Relaxed surfaces of Ca2P12Hf9 (C2/m)

Miller indices refer to the conventional cell with roughly a = 6.4 Å, b = 11.1 Å, c = 13.1 Å, beta = 99.4°. A slab's termination, or an adsorbate's site, needn't be the most stable one. Unless it was free, the lattice is the bulk crystal's, which may come from another functional.

A (13-3) slab (8 Ca, 36 Hf and 48 P atoms), relaxed in r2SCAN:
92
Lattice="11.1829 0 0 3.732 15.3954 0 0 0 23.3896" pbc="T T F"
P 5.598 5.84 7.262
P 1.881 5.888 7.393
P 9.316 5.888 7.395
Ca 3.66 3.615 7.516
Ca 7.535 3.615 7.516
P 5.596 1.339 7.644
P 9.331 13.081 7.649
P 1.869 1.281 7.683
P 9.324 1.287 7.68
P 5.597 9.479 7.688
P 9.315 9.471 7.669
P 13.067 9.473 7.67
P 5.603 13.078 7.659
P 13.047 13.077 7.659
Hf 3.758 7.503 7.812
Hf 7.438 7.501 7.812
Hf 11.19 7.526 7.82
Hf 3.733 11.28 7.985
Hf 7.467 11.274 7.99
Hf 11.189 11.257 7.991
Hf 3.732 14.946 7.971
Hf 7.466 14.945 7.974
Hf 11.193 14.95 7.978
Ca 1.883 5.393 10.249
Ca 9.312 5.392 10.248
Hf 5.6 1.444 10.325
Hf 9.323 1.448 10.297
Hf 1.865 1.459 10.291
P 3.76 7.546 10.311
P 7.436 7.544 10.311
P 11.19 7.556 10.33
P 3.751 3.242 10.371
P 7.44 3.247 10.37
P 11.188 3.22 10.36
Hf 5.601 9.336 10.432
Hf 9.327 9.342 10.442
Hf 13.05 9.343 10.441
Hf 5.605 13.108 10.419
Hf 9.344 13.092 10.419
Hf 13.032 13.103 10.419
P 3.734 14.946 10.423
P 7.469 14.944 10.425
P 11.188 14.952 10.429
P 3.733 11.236 10.454
P 7.465 11.229 10.456
P 11.191 11.213 10.455
P 1.871 1.392 12.936
P 5.596 1.415 12.934
P 9.321 1.399 12.934
Hf 3.736 3.285 12.949
Hf 7.459 3.286 12.947
Hf 11.185 3.292 12.958
P 5.598 9.408 13.03
P 9.346 9.382 13.019
P 13.036 9.386 13.019
P 5.602 13.078 12.966
P 9.33 13.072 12.961
P 13.049 13.08 12.964
Hf 3.731 14.915 12.971
Hf 7.486 14.92 12.971
Hf 11.174 14.932 12.971
P 1.843 5.083 13.079
P 5.597 5.072 13.06
P 9.35 5.084 13.078
Ca 3.72 7.235 13.141
Ca 7.474 7.236 13.141
Hf 3.738 11.17 13.099
Hf 7.464 11.18 13.092
Hf 11.186 11.184 13.065
Hf 1.87 1.348 15.405
Hf 5.597 1.371 15.398
Hf 9.32 1.354 15.399
Hf 5.604 13.077 15.419
Hf 9.325 13.073 15.412
Hf 13.052 13.079 15.416
Hf 1.845 5.125 15.577
Hf 5.596 5.102 15.57
Hf 9.348 5.127 15.578
P 11.189 3.149 15.702
P 3.72 3.155 15.719
P 7.471 3.157 15.721
P 3.735 11.347 15.706
P 7.462 11.342 15.709
P 11.19 11.289 15.746
P 3.732 14.945 15.73
P 7.471 14.947 15.73
P 11.188 14.942 15.741
Ca 9.251 9.013 15.873
Ca 13.127 9.013 15.874
P 3.722 6.74 15.996
P 7.471 6.741 15.994
P 11.188 6.788 16.127

A (101) slab (8 Ca, 36 Hf and 48 P atoms), relaxed in r2SCAN:
92
Lattice="11.1778 0 0 0 15.3977 0 0 0 23.3939" pbc="T T F"
P 0 14.971 7.268
P 3.716 14.921 7.394
P 7.462 14.921 7.394
Ca 1.939 1.797 7.518
Ca 9.239 1.797 7.518
P 0 4.077 7.651
P 3.727 4.126 7.683
P 7.451 4.126 7.683
P 0 7.725 7.652
P 3.726 7.731 7.66
P 7.452 7.731 7.66
P 0 11.332 7.686
P 3.716 11.335 7.672
P 7.462 11.335 7.672
Hf 1.839 13.308 7.814
Hf 5.589 13.28 7.822
Hf 9.339 13.308 7.814
Hf 1.869 5.862 7.977
Hf 5.589 5.856 7.975
Hf 9.308 5.862 7.977
Hf 1.864 9.535 7.992
Hf 5.589 9.547 7.987
Hf 9.314 9.535 7.992
Ca 3.714 0.018 10.25
Ca 7.464 0.018 10.25
Hf 0 3.956 10.322
Hf 3.732 3.963 10.299
Hf 7.445 3.963 10.299
P 1.836 13.266 10.313
P 5.589 13.251 10.332
P 9.342 13.266 10.313
P 1.844 2.168 10.373
P 5.589 2.188 10.362
P 9.334 2.168 10.373
P 1.862 5.863 10.428
P 5.589 5.855 10.428
P 9.316 5.863 10.428
Hf 0 7.711 10.421
Hf 3.736 7.706 10.42
Hf 7.442 7.706 10.42
Hf 0 11.472 10.435
Hf 3.723 11.467 10.441
Hf 7.454 11.467 10.441
P 1.865 9.579 10.458
P 5.589 9.59 10.455
P 9.313 9.579 10.458
P 0 4.002 12.939
P 3.724 4.013 12.936
P 7.454 4.013 12.936
Hf 1.866 2.125 12.953
Hf 5.589 2.12 12.959
Hf 9.312 2.125 12.953
Hf 1.853 5.886 12.974
Hf 5.589 5.881 12.973
Hf 9.325 5.886 12.974
P 0 7.737 12.966
P 3.727 7.729 12.966
P 7.451 7.729 12.966
P 0 11.405 13.032
P 3.745 11.424 13.021
P 7.432 11.424 13.021
P 0 0.341 13.062
P 3.753 0.326 13.08
P 7.425 0.326 13.08
Hf 1.856 9.63 13.094
Hf 5.589 9.637 13.072
Hf 9.321 9.63 13.094
Ca 1.875 13.574 13.144
Ca 9.303 13.574 13.144
Hf 0 4.045 15.407
Hf 3.725 4.057 15.402
Hf 7.453 4.057 15.402
Hf 0 7.736 15.419
Hf 3.719 7.73 15.417
Hf 7.458 7.73 15.417
Hf 0 0.312 15.572
Hf 3.75 0.284 15.58
Hf 7.428 0.284 15.58
P 1.873 2.257 15.722
P 5.589 2.26 15.708
P 9.305 2.257 15.722
P 1.863 5.861 15.734
P 5.589 5.867 15.742
P 9.315 5.861 15.734
P 1.862 9.467 15.711
P 5.589 9.515 15.743
P 9.315 9.467 15.711
Ca 3.65 11.795 15.876
Ca 7.528 11.795 15.876
P 1.873 14.069 15.999
P 9.305 14.069 15.999
P 5.589 14.019 16.126
